Relaxed structures from a DFT study of H2 adsorbed on Al/Ni-terminated NiAl(110)

They can include metastable forms and reference structures, such as a clean host or a free molecule. Learned potentials proposed many of the starting structures, and made any amorphous part.

A slab (Al32H2Ni32), relaxed in rev-vdW-DF2 with the first 32 atoms held:
66
Lattice="9.9787 0 0 -3.3262 9.408 0 0 0 22.5" pbc="T T F"
Ni 0 0 6
Al 2.495 0 6
Ni 4.989 0 6
Al 7.484 0 6
Al -0.832 2.352 6
Ni 1.663 2.352 6
Al 4.158 2.352 6
Ni 6.652 2.352 6
Ni -1.663 4.704 6
Al 0.832 4.704 6
Ni 3.326 4.704 6
Al 5.821 4.704 6
Al -2.495 7.056 6
Ni 0 7.056 6
Al 2.495 7.056 6
Ni 4.989 7.056 6
Al 0.832 1.176 8.037
Ni 3.326 1.176 8.037
Al 5.821 1.176 8.037
Ni 8.316 1.176 8.037
Ni 0 3.528 8.037
Al 2.495 3.528 8.037
Ni 4.989 3.528 8.037
Al 7.484 3.528 8.037
Al -0.832 5.88 8.037
Ni 1.663 5.88 8.037
Al 4.158 5.88 8.037
Ni 6.653 5.88 8.037
Ni -1.663 8.232 8.037
Al 0.832 8.232 8.037
Ni 3.326 8.232 8.037
Al 5.821 8.232 8.037
Ni 0 0 10.029
Ni 4.989 0 10.028
Ni 1.663 2.352 10.029
Ni 6.652 2.352 10.029
Ni -1.663 4.704 10.029
Ni 3.326 4.704 10.029
Ni 0 7.056 10.028
Ni 4.989 7.056 10.029
Al 2.494 0 10.058
Al 7.484 0 10.059
Al -0.832 2.352 10.059
Al 4.158 2.352 10.059
Al 0.832 4.704 10.059
Al 5.821 4.704 10.059
Al -2.495 7.056 10.059
Al 2.495 7.056 10.058
Ni 3.326 1.176 11.981
Ni 8.315 1.176 11.982
Ni 0 3.528 11.982
Ni 4.989 3.528 11.982
Ni 1.663 5.88 11.981
Ni 6.653 5.88 11.982
Ni -1.663 8.232 11.981
Ni 3.326 8.232 11.981
Al 0.832 1.176 12.161
Al 5.821 1.176 12.161
Al 2.495 3.528 12.161
Al 7.484 3.528 12.16
Al -0.831 5.88 12.161
Al 4.158 5.88 12.161
Al 0.832 8.232 12.159
Al 5.821 8.232 12.161
H 1.135 8.091 15.848
H 0.522 8.524 15.812

A slab (Al32H2Ni32), relaxed in rev-vdW-DF2 with the first 32 atoms held:
66
Lattice="9.9787 0 0 -3.3262 9.408 0 0 0 22.5" pbc="T T F"
Ni 0 0 6
Al 2.495 0 6
Ni 4.989 0 6
Al 7.484 0 6
Al -0.832 2.352 6
Ni 1.663 2.352 6
Al 4.158 2.352 6
Ni 6.652 2.352 6
Ni -1.663 4.704 6
Al 0.832 4.704 6
Ni 3.326 4.704 6
Al 5.821 4.704 6
Al -2.495 7.056 6
Ni 0 7.056 6
Al 2.495 7.056 6
Ni 4.989 7.056 6
Al 0.832 1.176 8.037
Ni 3.326 1.176 8.037
Al 5.821 1.176 8.037
Ni 8.316 1.176 8.037
Ni 0 3.528 8.037
Al 2.495 3.528 8.037
Ni 4.989 3.528 8.037
Al 7.484 3.528 8.037
Al -0.832 5.88 8.037
Ni 1.663 5.88 8.037
Al 4.158 5.88 8.037
Ni 6.653 5.88 8.037
Ni -1.663 8.232 8.037
Al 0.832 8.232 8.037
Ni 3.326 8.232 8.037
Al 5.821 8.232 8.037
Ni 0 0 10.028
Ni 4.989 0 10.029
Ni 1.664 2.352 10.028
Ni 6.653 2.352 10.028
Ni -1.663 4.704 10.028
Ni 3.326 4.704 10.028
Ni 0 7.056 10.028
Ni 4.99 7.056 10.029
Al 2.495 0 10.059
Al 7.484 0 10.059
Al -0.831 2.352 10.059
Al 4.158 2.352 10.059
Al 0.832 4.704 10.059
Al 5.821 4.704 10.059
Al -2.495 7.056 10.059
Al 2.495 7.056 10.059
Ni 3.327 1.176 11.982
Ni 8.316 1.176 11.981
Ni 0 3.528 11.982
Ni 4.99 3.528 11.982
Ni 1.663 5.879 11.981
Ni 6.653 5.88 11.982
Ni -1.663 8.232 11.982
Ni 3.327 8.232 11.982
Al 0.832 1.176 12.16
Al 5.822 1.176 12.161
Al 2.495 3.527 12.16
Al 7.484 3.528 12.16
Al -0.831 5.88 12.16
Al 4.158 5.88 12.161
Al 0.832 8.232 12.161
Al 5.821 8.232 12.161
H -0.045 3.558 15.381
H -0.042 3.576 16.133

A slab (Al32H2Ni32), relaxed in rev-vdW-DF2 with the first 32 atoms held:
66
Lattice="9.9787 0 0 -3.3262 9.408 0 0 0 22.5" pbc="T T F"
Ni 0 0 6
Al 2.495 0 6
Ni 4.989 0 6
Al 7.484 0 6
Al -0.832 2.352 6
Ni 1.663 2.352 6
Al 4.158 2.352 6
Ni 6.652 2.352 6
Ni -1.663 4.704 6
Al 0.832 4.704 6
Ni 3.326 4.704 6
Al 5.821 4.704 6
Al -2.495 7.056 6
Ni 0 7.056 6
Al 2.495 7.056 6
Ni 4.989 7.056 6
Al 0.832 1.176 8.037
Ni 3.326 1.176 8.037
Al 5.821 1.176 8.037
Ni 8.316 1.176 8.037
Ni 0 3.528 8.037
Al 2.495 3.528 8.037
Ni 4.989 3.528 8.037
Al 7.484 3.528 8.037
Al -0.832 5.88 8.037
Ni 1.663 5.88 8.037
Al 4.158 5.88 8.037
Ni 6.653 5.88 8.037
Ni -1.663 8.232 8.037
Al 0.832 8.232 8.037
Ni 3.326 8.232 8.037
Al 5.821 8.232 8.037
Ni 0 0 10.029
Ni 4.989 0 10.029
Ni 1.663 2.352 10.028
Ni 6.653 2.352 10.029
Ni -1.663 4.704 10.028
Ni 3.326 4.704 10.028
Ni 0 7.056 10.028
Ni 4.989 7.056 10.029
Al 2.495 0 10.059
Al 7.484 0 10.059
Al -0.832 2.352 10.059
Al 4.158 2.352 10.059
Al 0.832 4.704 10.059
Al 5.821 4.704 10.059
Al -2.495 7.056 10.059
Al 2.495 7.056 10.059
Ni 3.327 1.176 11.982
Ni 8.316 1.176 11.982
Ni 0 3.528 11.982
Ni 4.99 3.528 11.982
Ni 1.663 5.88 11.982
Ni 6.653 5.88 11.982
Ni -1.663 8.232 11.982
Ni 3.326 8.232 11.982
Al 0.832 1.176 12.161
Al 5.821 1.176 12.161
Al 2.495 3.528 12.16
Al 7.484 3.528 12.161
Al -0.832 5.88 12.16
Al 4.158 5.88 12.161
Al 0.832 8.232 12.161
Al 5.821 8.232 12.161
H 0.117 3.58 15.413
H 0.139 3.569 16.165

A slab (Al32H2Ni32), relaxed in rev-vdW-DF2 with the first 32 atoms held:
66
Lattice="9.9787 0 0 -3.3262 9.408 0 0 0 22.5" pbc="T T F"
Ni 0 0 6
Al 2.495 0 6
Ni 4.989 0 6
Al 7.484 0 6
Al -0.832 2.352 6
Ni 1.663 2.352 6
Al 4.158 2.352 6
Ni 6.652 2.352 6
Ni -1.663 4.704 6
Al 0.832 4.704 6
Ni 3.326 4.704 6
Al 5.821 4.704 6
Al -2.495 7.056 6
Ni 0 7.056 6
Al 2.495 7.056 6
Ni 4.989 7.056 6
Al 0.832 1.176 8.037
Ni 3.326 1.176 8.037
Al 5.821 1.176 8.037
Ni 8.316 1.176 8.037
Ni 0 3.528 8.037
Al 2.495 3.528 8.037
Ni 4.989 3.528 8.037
Al 7.484 3.528 8.037
Al -0.832 5.88 8.037
Ni 1.663 5.88 8.037
Al 4.158 5.88 8.037
Ni 6.653 5.88 8.037
Ni -1.663 8.232 8.037
Al 0.832 8.232 8.037
Ni 3.326 8.232 8.037
Al 5.821 8.232 8.037
Ni 0 0 10.028
Ni 4.989 0 10.029
Ni 1.663 2.352 10.029
Ni 6.652 2.352 10.029
Ni -1.663 4.704 10.028
Ni 3.326 4.704 10.028
Ni 0 7.056 10.029
Ni 4.989 7.056 10.028
Al 2.495 0 10.059
Al 7.484 0 10.059
Al -0.832 2.352 10.059
Al 4.158 2.352 10.059
Al 0.831 4.704 10.059
Al 5.821 4.704 10.059
Al -2.495 7.056 10.059
Al 2.494 7.056 10.059
Ni 3.326 1.176 11.982
Ni 8.315 1.176 11.982
Ni 0 3.528 11.982
Ni 4.989 3.529 11.981
Ni 1.663 5.88 11.982
Ni 6.652 5.88 11.982
Ni -1.664 8.232 11.981
Ni 3.326 8.232 11.982
Al 0.831 1.176 12.161
Al 5.821 1.177 12.161
Al 2.494 3.528 12.161
Al 7.484 3.528 12.16
Al -0.832 5.88 12.16
Al 4.157 5.88 12.16
Al 0.831 8.232 12.161
Al 5.82 8.233 12.16
H 6.54 5.981 15.38
H 6.503 6.009 16.131

A slab (Al32H2Ni32), relaxed in rev-vdW-DF2 with the first 32 atoms held:
66
Lattice="9.9787 0 0 -3.3262 9.408 0 0 0 22.5" pbc="T T F"
Ni 0 0 6
Al 2.495 0 6
Ni 4.989 0 6
Al 7.484 0 6
Al -0.832 2.352 6
Ni 1.663 2.352 6
Al 4.158 2.352 6
Ni 6.652 2.352 6
Ni -1.663 4.704 6
Al 0.832 4.704 6
Ni 3.326 4.704 6
Al 5.821 4.704 6
Al -2.495 7.056 6
Ni 0 7.056 6
Al 2.495 7.056 6
Ni 4.989 7.056 6
Al 0.832 1.176 8.037
Ni 3.326 1.176 8.037
Al 5.821 1.176 8.037
Ni 8.316 1.176 8.037
Ni 0 3.528 8.037
Al 2.495 3.528 8.037
Ni 4.989 3.528 8.037
Al 7.484 3.528 8.037
Al -0.832 5.88 8.037
Ni 1.663 5.88 8.037
Al 4.158 5.88 8.037
Ni 6.653 5.88 8.037
Ni -1.663 8.232 8.037
Al 0.832 8.232 8.037
Ni 3.326 8.232 8.037
Al 5.821 8.232 8.037
Ni 0 0 10.028
Ni 4.989 0 10.029
Ni 1.663 2.352 10.029
Ni 6.653 2.352 10.029
Ni -1.663 4.704 10.028
Ni 3.326 4.704 10.029
Ni 0 7.056 10.028
Ni 4.989 7.056 10.028
Al 2.495 0 10.059
Al 7.484 0 10.059
Al -0.832 2.352 10.059
Al 4.158 2.352 10.059
Al 0.832 4.704 10.059
Al 5.821 4.704 10.059
Al -2.495 7.056 10.059
Al 2.495 7.056 10.059
Ni 3.326 1.176 11.982
Ni 8.316 1.176 11.982
Ni 0 3.528 11.982
Ni 4.99 3.528 11.982
Ni 1.663 5.88 11.982
Ni 6.653 5.88 11.982
Ni -1.663 8.232 11.982
Ni 3.326 8.232 11.982
Al 0.832 1.176 12.161
Al 5.821 1.176 12.161
Al 2.495 3.528 12.161
Al 7.484 3.528 12.16
Al -0.831 5.88 12.16
Al 4.158 5.88 12.16
Al 0.832 8.232 12.161
Al 5.821 8.232 12.16
H 6.686 5.924 15.36
H 6.686 5.92 16.112
